Relaxed surfaces of Mo3Si4 (I4/mmm)

Miller indices refer to the conventional cell with roughly a = 3.2 Å, c = 19.1 Å. A slab's termination, or an adsorbate's site, needn't be the most stable one. Unless it was free, the lattice is the bulk crystal's, which may come from another functional.

A (001) slab with O added as an adsorbate (Mo12OSi16), relaxed in RPBE with the first 12 atoms held:
29
Lattice="6.4229 0 0 0 6.4229 0 0 0 22.7532" pbc="T T F"
Si 0 0 6.177
Si 3.211 0 6.177
Si 0 3.211 6.177
Si 3.211 3.211 6.177
Mo 1.606 1.606 7.241
Mo 4.817 1.606 7.241
Mo 1.606 4.817 7.241
Mo 4.817 4.817 7.241
Mo 0 0 8.964
Mo 3.211 0 8.964
Mo 0 3.211 8.964
Mo 3.211 3.211 8.964
Si 1.605 1.605 10.218
Si 4.818 1.605 10.217
Si 1.605 4.817 10.218
Si 4.818 4.818 10.218
Si 0.001 3.212 11.557
Si 3.212 3.211 11.616
Si 0.001 6.422 11.586
Si 3.211 6.422 11.557
Mo 1.6 1.599 12.866
Mo 4.824 1.599 12.865
Mo 1.6 4.823 12.868
Mo 4.823 4.823 12.866
Si 0.001 3.211 14.048
Si 3.212 6.422 14.048
Si 3.212 3.211 14.224
Si 0.002 6.421 14.285
O 6.407 0.016 15.848
